Relaxed surfaces of Bi3OTe3 (P63/m)

Miller indices refer to the conventional cell with roughly a = 9.1 Å, c = 6.6 Å. A slab's termination, or an adsorbate's site, needn't be the most stable one. Unless it was free, the lattice is the bulk crystal's, which may come from another functional.

A (22-41) slab (30 Bi, 10 O and 30 Te atoms), relaxed in r2SCAN+rVV10:
70
Lattice="15.7721 0 0 8.0817 13.5443 0 0 0 24.4831" pbc="T T F"
Te 10.247 0.021 7.228
O 11.658 3.522 7.24
Bi 13.5 9.109 7.163
Bi 18.057 7.343 7.58
Bi 11.948 11.745 7.604
Te 7.901 3.704 7.752
Te 3.801 4.679 7.797
Bi 12.422 1.785 8.113
Te 20.418 8.913 8.145
Te 16.129 9.952 8.121
Bi 10.515 4.768 8.477
Bi 6.252 6.048 8.646
Te 5.492 0.275 8.665
O 12.266 9.919 8.768
Te 15.562 3.286 9.417
Bi 18.729 11.42 9.426
Bi 8.438 0.949 9.589
O 17.356 6.858 9.558
Te 13.369 6.875 9.729
Bi 7.338 10.215 9.809
Te 9.001 7.61 9.986
Te 21.382 12.779 10.348
Te 9.912 11.815 10.411
Bi 18.027 4.891 10.481
Te 11.076 2.737 10.598
O 17.366 12.761 10.63
Bi 15.989 8.235 10.69
Bi 11.635 9.179 10.744
Bi 15.813 0.961 11.435
Te 5.072 6.143 11.588
Bi 13.839 4.31 11.712
Bi 12.531 13.322 11.683
O 6.765 9.76 11.819
Te 18.529 9.807 12.115
Te 14.17 10.649 12.074
Te 7.12 1.44 12.409
Te 2.761 2.282 12.369
O 14.526 2.329 12.664
Bi 7.451 7.778 12.772
Bi 16.841 12.311 12.8
Te 16.218 5.946 12.895
Bi 21.25 11.127 13.048
Bi 9.655 2.91 13.739
Bi 5.301 3.854 13.794
Te 10.214 9.351 13.885
O 12.006 12.872 13.853
Bi 19.035 7.198 14.002
Te 11.379 0.274 14.072
Te 7.99 12.854 14.135
Te 12.29 4.479 14.497
Bi 13.952 1.874 14.675
Te 7.921 5.214 14.754
O 3.935 5.23 14.925
Bi 12.852 11.14 14.894
Bi 2.561 0.669 15.057
Te 5.728 8.802 15.066
O 9.024 2.169 15.715
Bi 15.039 6.041 15.837
Te 15.798 11.814 15.818
Bi 10.776 7.32 16.006
Te 16.644 3.176 16.338
Te 5.161 2.136 16.362
Bi 8.868 10.303 16.371
Te 17.489 7.409 16.686
Te 13.389 8.385 16.732
Bi 9.343 0.344 16.879
Bi 3.233 4.745 16.903
O 9.632 8.566 17.243
Bi 7.791 2.979 17.32
Te 11.043 12.067 17.255

A (10-10) slab (24 Bi, 8 O and 24 Te atoms), relaxed in r2SCAN+rVV10:
56
Lattice="11.0832 0 0 3.5088 10.5131 0 0 0 28.7155" pbc="T T F"
Te 11.381 9.767 6.998
Te 4.262 4.592 7.059
Bi 12.492 7.133 7.204
Bi 5.541 2.072 7.489
Bi 10.135 5.487 8.455
Te 11.752 2.19 8.653
Te 8.019 7.552 8.668
Bi 6.103 10.482 9.07
O 4.436 1.344 9.179
O 11.836 6.62 9.205
Bi 9.278 0.37 9.4
Te 7.561 3.032 9.362
Te 3.747 8.298 9.377
Bi 5.522 5.79 9.538
Bi 5.281 1.889 11.2
Bi 12.557 7.12 11.256
Te 10.639 9.808 11.418
Te 3.339 4.577 11.461
O 10.008 1.279 11.654
Bi 11.701 2.627 11.746
O 6.266 6.513 11.752
Bi 8.011 7.769 11.772
Te 10.104 5.386 11.878
Te 2.788 0.15 11.957
Bi 9.009 0.634 13.404
Bi 5.188 5.869 13.515
Te 6.857 3.254 13.716
Te 3.06 8.528 13.811
Te 11.245 2.429 14.839
Te 7.453 7.713 14.933
Bi 9.307 4.826 15.142
Bi 5.475 10.067 15.263
Te 8.211 0.013 16.713
Te 4.427 5.249 16.784
Bi 6.549 2.876 16.854
O 8.338 4.06 16.915
Bi 2.794 7.989 16.909
O 4.559 9.25 16.992
Te 11.129 6.165 17.186
Te 3.814 0.897 17.282
Bi 2.002 3.485 17.402
Bi 9.246 8.731 17.442
Bi 9.397 4.455 19.163
Bi 5.466 9.747 19.217
Te 11.216 1.711 19.276
Te 7.422 6.947 19.258
O 2.667 4.028 19.456
O 10.028 9.354 19.48
Bi 8.379 0.161 19.599
Te 6.881 2.707 19.935
Te 2.997 7.934 20.041
Bi 4.269 5.276 20.241
Bi 8.989 8.514 21.162
Bi 1.94 3.551 21.442
Te 10.868 5.427 21.604
Te 3.529 0.028 21.674
